Relaxed structures from a DFT study of these cases:
- bis(cyclopentadienyl)dimethylhafnium adsorbed on a full inhibitor layer of butylphosphonic acid (bound by BuPO3H2 → PC4H10O3* + ½ H2; 5.4 per nm²) on bare W(110)
- the reaction [C4H10O3P]H* + HfCp2Me2 → [C4H10O3P]Hf(C5H5)2Me* + CH4 (HfCp2Me2 = bis(cyclopentadienyl)dimethylhafnium) at a full inhibitor layer of butylphosphonic acid (bound by BuPO3H2 → PC4H10O3* + ½ H2; 5.4 per nm²) on bare W(110)
- the reaction HfCp2Me2 → Hf(C5H5)2Me* + Me* (HfCp2Me2 = bis(cyclopentadienyl)dimethylhafnium) at a full inhibitor layer of butylphosphonic acid (bound by BuPO3H2 → PC4H10O3* + ½ H2; 5.4 per nm²) on bare W(110)
- bis(cyclopentadienyl)dimethylhafnium adsorbed on a full inhibitor layer of butylphosphonic acid (bound by BuPO3H2 → PC4H10O3* + ½ H2; 5.4 per nm²), less one molecule per cell, on bare W(110)
- the reaction [C4H9O3P]H* + HfCp2Me2 → [C4H9O3P]Hf(C5H5)2Me* + CH4 (HfCp2Me2 = bis(cyclopentadienyl)dimethylhafnium) at a full inhibitor layer of butylphosphonic acid (bound by BuPO3H2 → PC4H10O3* + ½ H2; 5.4 per nm²), less one molecule per cell, on bare W(110)
- the reaction HfCp2Me2 → Hf(C5H5)2Me* + Me* (HfCp2Me2 = bis(cyclopentadienyl)dimethylhafnium) at a full inhibitor layer of butylphosphonic acid (bound by BuPO3H2 → PC4H10O3* + ½ H2; 5.4 per nm²), less one molecule per cell, on bare W(110)

They can include metastable forms and reference structures, such as a clean host or a free molecule. Learned potentials proposed many of the starting structures, and made any amorphous part.

A slab (C40H86HfO21P7W84), relaxed in r2SCAN+rVV10 with the first 42 atoms held:
239
Lattice="12.9382 0 0 -5.9863 11.47 0 0 0 32.5" pbc="T T F"
W 3.862 0.273 6
W 11.586 0.819 6
W 6.373 1.365 6
W 1.159 1.912 6
W 8.883 2.458 6
W 3.669 3.004 6
W -1.545 3.55 6
W 6.179 4.096 6
W 0.965 4.643 6
W 8.69 5.189 6
W 3.476 5.735 6
W -1.738 6.281 6
W 5.986 6.827 6
W 0.772 7.374 6
W 8.497 7.92 6
W 3.283 8.466 6
W -1.931 9.012 6
W 5.793 9.558 6
W 0.579 10.104 6
W -4.635 10.651 6
W 3.09 11.197 6
W 0 0 8.235
W 7.724 0.546 8.235
W 2.51 1.092 8.235
W 10.235 1.639 8.235
W 5.021 2.185 8.235
W -0.193 2.731 8.235
W 7.531 3.277 8.235
W 2.317 3.823 8.235
W 10.042 4.37 8.235
W 4.828 4.916 8.235
W -0.386 5.462 8.235
W 7.338 6.008 8.235
W 2.124 6.554 8.235
W -3.09 7.101 8.235
W 4.635 7.647 8.235
W -0.579 8.193 8.235
W 7.145 8.739 8.235
W 1.931 9.285 8.235
W -3.283 9.832 8.235
W 4.441 10.378 8.235
W -0.772 10.924 8.235
W -1.54 3.548 10.436
W 3.862 0.282 10.47
W 11.587 0.825 10.471
W 6.372 1.367 10.479
W 1.154 1.909 10.475
W 8.893 2.458 10.461
W 3.666 3.012 10.482
W 6.183 4.1 10.477
W 0.97 4.64 10.476
W 8.692 5.19 10.473
W 3.481 5.737 10.479
W -1.728 6.285 10.455
W 5.981 6.821 10.484
W 0.785 7.394 10.463
W 8.489 7.908 10.46
W 3.286 8.46 10.477
W -1.935 9.016 10.453
W 5.787 9.552 10.49
W 0.573 10.105 10.466
W -4.648 10.652 10.464
W 3.081 11.182 10.457
W 7.727 0.55 12.643
W 10.239 1.636 12.571
W 7.571 3.274 12.645
W 10.065 4.371 12.641
W -0.4 5.454 12.552
W -3.055 7.118 12.645
W -3.313 9.812 12.591
W -0.793 10.924 12.648
W 0.003 0.027 12.685
W 2.538 1.065 12.661
W 5.047 2.196 12.681
W -0.216 2.729 12.701
W 2.329 3.83 12.651
W 4.844 4.911 12.728
W 7.377 5.999 12.689
W 2.065 6.565 12.668
W 4.607 7.618 12.69
W -0.587 8.191 12.674
W 7.123 8.724 12.685
W 1.939 9.324 12.681
W 4.442 10.377 12.659
O 5.232 2.209 14.848
O 4.99 5.027 14.82
O 7.615 5.987 14.84
O -3.019 7.115 14.837
O -0.469 8.174 14.807
O 7.025 8.84 14.84
O 1.863 9.269 14.802
O 6.893 11.407 14.814
O 2.757 0.858 14.872
O -0.174 2.682 14.856
O 7.63 3.165 14.862
O 1.625 6.745 14.893
O 4.538 7.515 14.884
O -3.272 9.829 14.887
O -0.985 10.939 14.883
H 2.747 2.616 15.043
O 2.283 3.495 15.018
O 9.767 4.578 14.955
O 4.757 10.095 15.026
O 7.342 0.708 15.074
H 9.074 3.86 15.052
H -2.929 8.921 15.085
H 4.415 9.16 15.123
H 0.685 11.455 15.135
P 9.04 5.988 15.341
P 0.978 8.129 15.288
P 6.353 10.103 15.342
P -2.421 11.125 15.337
P 6.643 2.138 15.38
H 0.865 5.631 15.439
P 0.824 3.413 15.689
P 4.691 6.224 15.702
H 2.613 6.224 15.912
O 0.442 4.878 16.005
O 3.371 5.988 16.527
H 6.582 7.169 16.724
H -1.694 5.426 16.872
C 5.882 6.394 17.041
H 11.808 0.744 17.086
H 1.149 1.556 17.073
H 6.451 5.463 17.06
C 9.148 5.923 17.135
C 1.011 8.199 17.091
C 6.456 10.154 17.138
C -2.522 11.105 17.138
C 6.563 2.267 17.171
H 1.993 10.102 17.216
H 0.249 10.219 17.21
C 1.063 2.627 17.272
H 2.561 0.197 17.391
H 6.197 3.28 17.377
H 8.636 5.004 17.444
H 1.887 7.635 17.422
H -3.392 9.141 17.382
H 7.53 10.195 17.361
H 4.304 0.216 17.531
H 5.775 1.588 17.514
H 8.675 2.599 17.529
H 3.185 2.964 17.486
H 0.13 7.674 17.472
H 6.09 9.206 17.541
C -2.333 5.915 17.61
H 8.588 6.753 17.571
H -1.657 9.178 17.618
C 1.084 9.635 17.612
H 8.16 0.941 17.734
H -1.979 6.948 17.671
H 0.134 2.773 17.835
C -2.578 9.736 17.812
H 4.663 11.136 17.833
C 5.734 11.356 17.76
C 7.86 1.978 17.921
C 2.262 3.201 18.029
H 2.2 4.294 18.018
C 5.287 6.683 18.416
H 4.693 7.605 18.39
H -0.012 4.965 18.721
H 4.584 5.89 18.687
H 10.515 4.161 18.832
H 0.4 0.503 19.031
C -2.151 5.218 18.953
C 12.275 0.256 19.135
C 1.089 9.708 19.137
H 7.032 7.629 19.246
H 3.223 9.428 19.317
C -2.799 9.893 19.312
C 7.704 2.21 19.421
H 1.06 10.762 19.442
H 11.788 1.174 19.482
H 2.591 1.65 19.501
C 2.378 2.726 19.471
C -0.721 5.323 19.47
H 6.981 5.896 19.483
C 6.358 6.799 19.494
H 0.168 9.249 19.52
H -3.73 10.452 19.472
H 7.528 3.277 19.607
H 2.301 7.954 19.591
H 4.436 3.363 19.734
H -2.85 5.627 19.692
H -0.455 6.362 19.686
H -3.667 7.945 19.701
H -2 10.523 19.718
H 6.799 1.697 19.768
C 2.305 9.033 19.761
H 9.813 2.26 19.919
H 6.651 9.723 19.898
H 1.416 2.861 19.979
H -1.927 8.014 19.954
H 9.082 0.664 20.066
C -2.856 8.577 20.07
C 8.906 1.732 20.222
C 3.462 3.493 20.216
H 3.235 4.563 20.215
C 6.13 10.639 20.187
H 5.077 10.384 20.336
H -0.576 4.748 20.387
H 2.353 9.192 20.839
C 5.769 7.002 20.883
H 5.124 7.883 20.909
H 5.289 0.171 21.009
H -3.019 8.737 21.139
H 5.162 6.141 21.173
H 6.534 10.955 21.152
H 8.773 1.899 21.294
H 3.556 3.165 21.251
H 6.547 7.135 21.637
H -0.173 9.151 21.719
C 4.81 0.674 21.835
H -3.263 11.368 21.771
C 3.463 0.535 22.233
H 1.648 10.956 22.533
C 5.44 1.575 22.729
H 6.472 1.891 22.69
C 0.143 9.322 22.737
C 1.106 10.27 23.167
C 3.257 1.358 23.365
H -3.329 9.254 23.61
C 4.472 2.006 23.666
H 2.336 1.449 23.92
H -1.066 7.846 23.882
C -0.32 8.625 23.877
Hf -1.102 11.014 24.065
H 4.642 2.688 24.483
C -2.982 9.856 24.458
C 1.22 10.167 24.57
H -3.806 10.523 24.728
C 0.337 9.153 25.007
H 1.851 10.773 25.203
H -2.829 9.162 25.292
H 0.173 8.858 26.032
C 5.107 0.413 26.118
H 5.944 1.113 26.22
H 4.201 0.966 26.392
H -0.73 11.1 26.867

A slab (C28H70O21P7W84), relaxed in r2SCAN+rVV10 with the first 42 atoms held:
210
Lattice="12.9382 0 0 -5.9863 11.47 0 0 0 30" pbc="T T F"
W 3.862 0.273 6
W 11.586 0.819 6
W 6.373 1.365 6
W 1.159 1.912 6
W 8.883 2.458 6
W 3.669 3.004 6
W -1.545 3.55 6
W 6.179 4.096 6
W 0.965 4.643 6
W 8.69 5.189 6
W 3.476 5.735 6
W -1.738 6.281 6
W 5.986 6.827 6
W 0.772 7.374 6
W 8.497 7.92 6
W 3.283 8.466 6
W -1.931 9.012 6
W 5.793 9.558 6
W 0.579 10.104 6
W -4.635 10.651 6
W 3.09 11.197 6
W 0 0 8.235
W 7.724 0.546 8.235
W 2.51 1.092 8.235
W 10.235 1.639 8.235
W 5.021 2.185 8.235
W -0.193 2.731 8.235
W 7.531 3.277 8.235
W 2.317 3.823 8.235
W 10.042 4.37 8.235
W 4.828 4.916 8.235
W -0.386 5.462 8.235
W 7.338 6.008 8.235
W 2.124 6.554 8.235
W -3.09 7.101 8.235
W 4.635 7.647 8.235
W -0.579 8.193 8.235
W 7.145 8.739 8.235
W 1.931 9.285 8.235
W -3.283 9.832 8.235
W 4.441 10.378 8.235
W -0.772 10.924 8.235
W -1.54 3.548 10.437
W 3.862 0.282 10.47
W 11.587 0.825 10.472
W 6.372 1.366 10.478
W 1.153 1.909 10.475
W 8.894 2.458 10.461
W 3.666 3.012 10.482
W 6.183 4.099 10.475
W 0.97 4.64 10.477
W 8.693 5.191 10.473
W 3.481 5.736 10.479
W -1.728 6.285 10.455
W 5.981 6.821 10.484
W 0.786 7.395 10.464
W 8.488 7.908 10.46
W 3.286 8.46 10.477
W -1.935 9.017 10.453
W 5.787 9.552 10.489
W 0.573 10.105 10.466
W -4.648 10.652 10.464
W 3.081 11.181 10.458
W 7.726 0.549 12.643
W 10.241 1.637 12.57
W 7.571 3.275 12.644
W 10.066 4.374 12.641
W -0.4 5.454 12.553
W -3.055 7.118 12.645
W -3.312 9.814 12.591
W -0.793 10.924 12.648
W 0.003 0.025 12.687
W 2.538 1.063 12.661
W 5.049 2.195 12.682
W -0.215 2.731 12.703
W 2.329 3.827 12.65
W 4.845 4.909 12.726
W 7.376 5.999 12.689
W 2.064 6.565 12.667
W 4.608 7.617 12.691
W -0.586 8.191 12.675
W 7.122 8.724 12.686
W 1.94 9.324 12.683
W 4.442 10.376 12.659
O 5.233 2.207 14.847
O 4.989 5.019 14.819
O 7.612 5.99 14.841
O -3.021 7.119 14.835
O -0.467 8.177 14.808
O 7.021 8.837 14.841
O 1.863 9.268 14.805
O 6.89 11.408 14.818
O 2.758 0.859 14.869
O -0.173 2.691 14.857
O 7.631 3.166 14.858
O 1.622 6.742 14.895
O 4.535 7.509 14.887
O -3.272 9.832 14.895
O -0.984 10.939 14.884
H 2.743 2.602 15.041
O 2.288 3.488 15.025
O 9.765 4.582 14.959
O 4.753 10.094 15.02
O 7.347 0.708 15.069
H 9.072 3.864 15.053
H -2.925 8.924 15.089
H 4.407 9.162 15.122
H 0.693 11.452 15.133
P 9.038 5.993 15.339
P 0.978 8.127 15.292
P 6.35 10.101 15.339
P -2.42 11.128 15.339
P 6.645 2.137 15.375
H 0.866 5.628 15.45
P 0.829 3.412 15.694
P 4.686 6.215 15.7
H 2.608 6.219 15.911
O 0.457 4.875 16.025
O 3.366 5.975 16.525
H 6.569 7.165 16.733
H -1.686 5.475 16.858
C 5.874 6.383 17.043
H 11.782 0.735 17.074
H 1.111 1.537 17.055
H 6.45 5.456 17.057
C 9.149 5.938 17.133
C 1.006 8.201 17.094
C 6.438 10.147 17.135
C -2.523 11.128 17.14
C 6.569 2.265 17.165
H 1.99 10.101 17.229
H 0.248 10.221 17.184
C 1.052 2.607 17.27
H 2.554 0.216 17.378
H 6.198 3.277 17.371
H 8.647 5.016 17.45
H 1.878 7.637 17.434
H -3.379 9.166 17.407
H 7.508 10.19 17.371
H 4.297 0.254 17.526
H 5.789 1.58 17.51
H 8.681 2.609 17.508
H 3.18 2.899 17.483
H 0.12 7.679 17.472
H 6.067 9.198 17.532
C -2.33 5.947 17.603
H 8.582 6.765 17.565
C 1.073 9.64 17.611
H 8.175 0.95 17.725
H -1.991 6.984 17.674
H -1.646 9.218 17.66
C 5.704 11.347 17.748
H 0.125 2.766 17.833
C -2.573 9.771 17.838
H 4.633 11.124 17.809
C 7.872 1.986 17.908
C 2.265 3.126 18.044
H 2.225 4.219 18.096
C 5.272 6.66 18.419
H 4.664 7.573 18.394
H 0.004 4.995 18.685
H 4.58 5.857 18.687
H 10.538 4.181 18.808
C -2.134 5.238 18.937
H 0.356 0.491 19.033
C 12.23 0.25 19.127
C 1.037 9.734 19.133
H 7.006 7.626 19.246
C -2.813 9.941 19.335
H 2.489 1.464 19.401
C 7.725 2.225 19.407
C -0.7 5.346 19.443
H 3.17 9.472 19.376
H 0.996 10.791 19.421
H 11.743 1.17 19.465
C 2.372 2.552 19.451
H 6.973 5.894 19.492
C 6.341 6.791 19.497
H 0.113 9.277 19.508
H -3.743 10.506 19.479
H 7.532 3.289 19.588
H 4.481 3.015 19.689
H -2.829 5.636 19.686
H -0.437 6.384 19.666
H -3.702 7.994 19.669
H 2.25 7.996 19.652
H 6.835 1.694 19.767
C 2.241 9.078 19.8
H -2.013 10.558 19.76
H 9.834 2.324 19.885
H 6.591 9.719 19.901
H 9.141 0.711 20.034
H 1.433 2.734 19.989
H -1.973 8.052 19.996
C -2.904 8.618 20.079
C 8.944 1.774 20.197
C 3.537 3.156 20.225
C 6.069 10.637 20.181
H 5.014 10.387 20.318
H 3.395 4.233 20.356
H -0.546 4.763 20.354
C 5.747 6.997 20.883
H 5.101 7.877 20.904
H 2.257 9.265 20.875
H -3.111 8.768 21.141
H 6.462 10.956 21.149
H 3.642 2.706 21.214
H 5.14 6.136 21.173
H 8.815 1.932 21.269
H 6.522 7.132 21.64

A slab (C28H70O21P7W84), relaxed in r2SCAN+rVV10 with the first 42 atoms held:
210
Lattice="12.9382 0 0 -5.9863 11.47 0 0 0 30" pbc="T T F"
W 3.862 0.273 6
W 11.586 0.819 6
W 6.373 1.365 6
W 1.159 1.912 6
W 8.883 2.458 6
W 3.669 3.004 6
W -1.545 3.55 6
W 6.179 4.096 6
W 0.965 4.643 6
W 8.69 5.189 6
W 3.476 5.735 6
W -1.738 6.281 6
W 5.986 6.827 6
W 0.772 7.374 6
W 8.497 7.92 6
W 3.283 8.466 6
W -1.931 9.012 6
W 5.793 9.558 6
W 0.579 10.104 6
W -4.635 10.651 6
W 3.09 11.197 6
W 0 0 8.235
W 7.724 0.546 8.235
W 2.51 1.092 8.235
W 10.235 1.639 8.235
W 5.021 2.185 8.235
W -0.193 2.731 8.235
W 7.531 3.277 8.235
W 2.317 3.823 8.235
W 10.042 4.37 8.235
W 4.828 4.916 8.235
W -0.386 5.462 8.235
W 7.338 6.008 8.235
W 2.124 6.554 8.235
W -3.09 7.101 8.235
W 4.635 7.647 8.235
W -0.579 8.193 8.235
W 7.145 8.739 8.235
W 1.931 9.285 8.235
W -3.283 9.832 8.235
W 4.441 10.378 8.235
W -0.772 10.924 8.235
W -1.548 3.548 10.442
W 3.863 0.281 10.481
W 11.576 0.812 10.474
W 6.371 1.353 10.486
W 1.154 1.937 10.451
W 8.888 2.437 10.473
W 3.655 3.001 10.454
W 6.185 4.094 10.461
W 0.955 4.643 10.474
W 8.697 5.193 10.476
W 3.477 5.74 10.472
W -1.728 6.283 10.461
W 5.989 6.83 10.471
W 0.789 7.395 10.467
W 8.494 7.912 10.462
W 3.298 8.472 10.482
W -1.934 9.02 10.46
W 5.779 9.533 10.473
W 0.584 10.115 10.479
W -4.643 10.661 10.459
W 3.081 11.174 10.455
W 0 0.012 12.537
W 10.234 1.614 12.572
W 7.55 3.286 12.637
W 4.848 4.902 12.607
W -0.403 5.436 12.571
W -3.334 9.808 12.642
W 2.515 1.098 12.685
W 5.028 2.18 12.677
W -0.197 2.714 12.725
W 2.311 3.835 12.663
W 10.055 4.359 12.654
W 7.372 6.016 12.687
W 2.081 6.585 12.657
W -3.047 7.114 12.67
W 4.66 7.602 12.713
W -0.583 8.189 12.666
W 7.121 8.742 12.656
W 1.96 9.344 12.693
W -0.818 10.932 12.721
W 7.702 0.552 12.76
W 4.475 10.343 12.765
O 2.668 0.932 14.728
O 5.248 2.163 14.728
O -3.011 7.023 14.741
O -0.457 8.16 14.737
O 1.845 9.309 14.748
O 0.062 2.616 14.827
O 7.511 3.258 14.781
O 2.326 3.828 14.772
O 7.589 6.029 14.832
O 4.784 7.307 14.826
O -3.424 9.887 14.802
O 4.742 10.14 14.774
O -1.149 10.951 14.799
O 7.435 0.763 14.851
O 4.81 4.806 14.89
O 1.672 6.824 14.923
O 7.069 9.159 14.906
H 8.904 3.84 15.03
H 4.026 4.216 15.049
O 9.665 4.518 14.968
H -4.929 9.479 15.093
P -2.609 11.127 15.248
P 6.686 2.036 15.269
P 9.025 5.968 15.335
P 0.967 8.193 15.291
H 0.757 5.718 15.389
P 1.007 3.575 15.526
H -0.048 0.545 15.591
O 0.215 4.925 15.699
P 4.711 6.155 15.783
P 5.844 9.826 15.801
H 2.609 6.359 15.871
H 10.466 0.836 16.063
H 2.477 10.791 16.416
C 6.416 11.434 16.38
O 3.351 6.015 16.506
H -1.656 6.536 16.718
H 6.56 5.192 16.825
C 11.143 0.664 16.908
H -1.214 2.735 17.01
O 5.5 8.977 16.96
C -2.761 11.33 17.028
H 2.243 0.328 17.122
C 6.499 2.265 17.056
H 2.556 2.784 17.087
H 5.54 2.792 17.132
C 5.906 6.018 17.101
C 9.221 6.081 17.116
H 6.478 6.945 17.09
C 0.804 8.4 17.063
H 0.447 9.437 17.12
H 2.724 10.715 17.113
C 1.487 3.008 17.169
H -5.805 11.253 17.188
H 3.942 0.633 17.321
H 9.268 2.529 17.313
H -1.908 4.932 17.343
H 0.98 2.063 17.369
H 7.26 2.984 17.372
H 8.81 7.049 17.423
H -0.026 7.772 17.392
H 2.942 8.544 17.438
C -2.223 5.97 17.462
H -3.266 9.296 17.533
H 5.958 0.229 17.576
H 8.63 5.306 17.611
H 4.638 11.429 17.566
C 11.307 1.97 17.668
C 6.506 1.073 18.006
H 1.674 4.974 18.027
C 2.034 8.221 17.955
C -2.706 10.133 17.967
H 7.531 0.723 18.137
H -1.675 9.782 18.09
C 9.944 2.428 18.166
H 2.173 7.162 18.181
C 1.238 4.008 18.295
H 0.162 4.175 18.408
H -0.942 1.845 18.513
H 4.641 4.898 18.463
C 5.276 5.792 18.476
H 9.984 3.388 18.68
H 4.624 6.635 18.717
H 9.508 1.695 18.851
C -1.859 6.491 18.85
H -2.081 7.56 18.885
H -0.773 6.405 18.971
H 1.73 10.049 19.024
H 4.864 1.771 19.203
H -4.343 10.837 19.157
H 7.018 4.819 19.287
C 1.9 8.994 19.259
C -3.306 10.519 19.32
C 5.91 1.47 19.354
H 2.9 3.35 19.487
C 1.829 3.549 19.621
C 6.338 5.639 19.556
H 6.949 6.548 19.59
H 4.029 9.17 19.585
H 6.427 2.366 19.718
H -2.779 11.402 19.701
H 1.007 8.656 19.801
H 1.376 2.596 19.917
H 9.31 5.798 19.92
C -2.54 5.794 20.02
H -3.833 8.537 20.028
H -0.465 10.922 20.048
H -2.217 4.754 20.106
C 3.137 8.858 20.135
C 5.984 0.374 20.406
H 2.102 5.536 20.434
H 3.286 7.819 20.442
C -3.279 9.416 20.367
H -2.256 9.099 20.585
H 7.021 0.14 20.658
C 1.634 4.588 20.717
H 5.135 4.448 20.909
H 0.572 4.783 20.886
C 5.729 5.366 20.924
H -2.297 6.29 20.962
H 3.059 9.461 21.042
H 5.066 6.182 21.224
H 5.474 0.669 21.326
H -3.729 9.75 21.303
H 2.072 4.269 21.664
H 6.495 5.257 21.694

A slab (C40H86HfO21P7W84), relaxed in r2SCAN+rVV10 with the first 42 atoms held:
239
Lattice="12.9382 0 0 -5.9863 11.47 0 0 0 32.5" pbc="T T F"
W 3.862 0.273 6
W 11.586 0.819 6
W 6.373 1.365 6
W 1.159 1.912 6
W 8.883 2.458 6
W 3.669 3.004 6
W -1.545 3.55 6
W 6.179 4.096 6
W 0.965 4.643 6
W 8.69 5.189 6
W 3.476 5.735 6
W -1.738 6.281 6
W 5.986 6.827 6
W 0.772 7.374 6
W 8.497 7.92 6
W 3.283 8.466 6
W -1.931 9.012 6
W 5.793 9.558 6
W 0.579 10.104 6
W -4.635 10.651 6
W 3.09 11.197 6
W 0 0 8.235
W 7.724 0.546 8.235
W 2.51 1.092 8.235
W 10.235 1.639 8.235
W 5.021 2.185 8.235
W -0.193 2.731 8.235
W 7.531 3.277 8.235
W 2.317 3.823 8.235
W 10.042 4.37 8.235
W 4.828 4.916 8.235
W -0.386 5.462 8.235
W 7.338 6.008 8.235
W 2.124 6.554 8.235
W -3.09 7.101 8.235
W 4.635 7.647 8.235
W -0.579 8.193 8.235
W 7.145 8.739 8.235
W 1.931 9.285 8.235
W -3.283 9.832 8.235
W 4.441 10.378 8.235
W -0.772 10.924 8.235
W -1.545 3.544 10.442
W -1.734 6.278 10.449
W -1.947 9.018 10.442
W 3.861 0.283 10.469
W 11.581 0.811 10.483
W 6.375 1.362 10.468
W 1.161 1.926 10.465
W 8.897 2.453 10.47
W 3.663 3.001 10.46
W 6.187 4.103 10.469
W 0.962 4.638 10.47
W 8.692 5.192 10.474
W 3.483 5.744 10.479
W 5.988 6.842 10.494
W 0.792 7.391 10.451
W 8.481 7.909 10.469
W 3.296 8.476 10.498
W 5.777 9.535 10.506
W 0.579 10.107 10.462
W -4.652 10.649 10.468
W 3.083 11.178 10.468
W -0.406 5.443 12.546
W -0.002 0.007 12.567
W 7.723 0.548 12.644
W 10.26 1.623 12.589
W 5.034 2.173 12.649
W 7.556 3.279 12.635
W 2.337 3.833 12.644
W 4.849 4.912 12.63
W -3.074 7.108 12.641
W -0.605 8.184 12.602
W -3.32 9.805 12.598
W -0.787 10.919 12.638
W 2.539 1.062 12.683
W -0.167 2.726 12.726
W 10.06 4.372 12.655
W 7.364 6.018 12.697
W 2.07 6.585 12.652
W 4.643 7.608 12.742
W 1.927 9.333 12.704
W 7.116 8.767 12.771
W 4.442 10.339 12.798
O -0.593 8.109 14.651
O 2.742 0.777 14.822
O 5.163 2.169 14.776
O 0.236 2.669 14.81
O 7.524 3.193 14.84
O 2.419 3.899 14.804
O -3.038 7.126 14.823
O 1.681 9.287 14.819
H 0.058 0.517 14.851
O 7.556 6.05 14.854
O 1.558 6.781 14.946
O 4.764 7.336 14.93
O -3.224 9.778 14.939
O 4.632 10.04 14.896
O -0.962 10.907 14.879
O 7.311 0.721 15.047
H 10.644 1.041 14.978
H 3.813 4.301 15.041
O 9.671 4.624 14.985
O 4.707 4.813 14.989
O 6.988 9.049 14.975
H 8.964 3.919 15.061
H -2.872 8.868 15.114
H 0.675 11.444 15.121
P 6.564 2.127 15.336
P 0.808 8.124 15.259
P -2.4 11.098 15.34
P 8.987 6.045 15.354
H 0.737 5.648 15.543
P 1.157 3.55 15.608
H 11.182 3.164 15.711
P 5.964 9.953 15.658
C 12.449 0.214 15.761
P 4.625 6.16 15.837
H 2.52 6.43 15.942
C 11.161 1.021 15.956
O 0.384 4.847 16.043
H 2.712 10.756 16.37
H 8.992 2.212 16.521
C 11.102 2.444 16.517
H 0.237 0.341 16.565
H 10.493 0.413 16.561
O 3.265 6.138 16.599
H 6.626 5.447 16.717
H 2.748 2.485 16.91
H -0.702 8.147 16.97
C 0.382 8.253 17.003
C 6.397 2.285 17.12
C 1.725 2.795 17.14
C 9.035 6.101 17.148
H 3.284 9.282 17.128
C -2.503 11.3 17.131
C 9.754 2.591 17.2
H -1.022 2.687 17.207
C 5.787 5.96 17.178
H 0.564 9.302 17.228
O 5.773 9.575 17.204
H 2.421 0.041 17.27
H 3.992 0.782 17.32
H 1.154 1.88 17.288
H 5.348 2.535 17.292
C 2.872 10.267 17.323
H 6.982 3.169 17.376
H 9.516 3.62 17.445
H -1.934 5.195 17.365
H 8.547 7.039 17.425
H 8.4 5.298 17.526
H -1.97 6.929 17.502
H 6.137 6.955 17.464
H 7.838 0.837 17.74
H 6.2 0.244 17.777
C -2.513 6.025 17.782
H 0.621 6.334 17.94
H 1.943 10.195 17.874
H 3.562 10.858 17.93
C 6.822 1.118 17.994
H 4.822 4.223 18.031
H -2.603 9.33 18.027
H -1.003 10.033 18.04
H 9.685 2.006 18.123
C 0.919 7.371 18.116
H 2.005 7.377 18.141
H 11.566 1.184 18.159
H 2.132 4.631 18.208
C -2.056 10.271 18.163
C 1.693 3.65 18.405
C 5.264 5.159 18.378
H 1.069 0.214 18.55
H 3.909 7.494 18.547
H 0.652 3.828 18.703
H 4.449 5.679 18.875
H 7.479 7.704 18.918
H -4.53 9.198 18.861
H 7.036 4.096 18.965
C 11.938 0.784 19.076
H 3.497 2.85 19.246
C 0.291 0.281 19.287
C -2.57 5.93 19.311
Hf 5.716 9.808 19.261
C 6.375 4.854 19.383
C 0.363 7.848 19.448
H -0.725 7.906 19.37
C 7.628 8.665 19.411
C 6.748 1.456 19.475
C 2.447 2.969 19.543
H 7.025 5.727 19.505
C 4.125 7.972 19.487
H 10.778 3.816 19.582
H 9.058 4.194 19.575
H 0.689 8.879 19.62
H 2.572 9.555 19.592
C -2.293 10.829 19.568
H -3.309 11.214 19.614
H 4.334 0.236 19.703
H 5.74 1.804 19.716
H 2.057 1.959 19.683
H 7.415 2.299 19.68
H -1.597 6.217 19.709
H -3.283 6.674 19.685
C 10.037 4.559 19.889
C 3.431 9.085 20.024
H 8.176 0.031 20.241
H 0.54 10.888 20.179
C 11.195 0.609 20.266
H 5.895 6.89 20.28
C 7.13 0.304 20.386
H 10.17 0.91 20.421
C 5.159 7.656 20.39
H 7.997 8.458 20.418
H 0.446 5.948 20.478
H 5.199 3.536 20.644
C 0.757 6.983 20.632
H -2.653 8.938 20.572
C -5.624 11.271 20.618
C 5.873 4.385 20.743
C -2.09 9.86 20.726
H 2.76 4.734 20.77
H 1.84 6.982 20.774
C 2.362 3.721 20.862
H -1.044 9.588 20.862
H 10.037 4.599 20.981
H -4.771 10.81 21.089
C 12.057 0.03 21.225
H 1.323 3.801 21.192
H 5.316 5.168 21.26
C 4.013 9.421 21.256
H 6.992 0.561 21.438
H 6.704 4.081 21.384
C 5.105 8.563 21.47
H 2.921 3.211 21.65
H 0.297 7.337 21.559
H -2.43 10.311 21.662
H 3.695 10.23 21.895
H 5.814 11.241 22.239
H 5.792 8.589 22.303
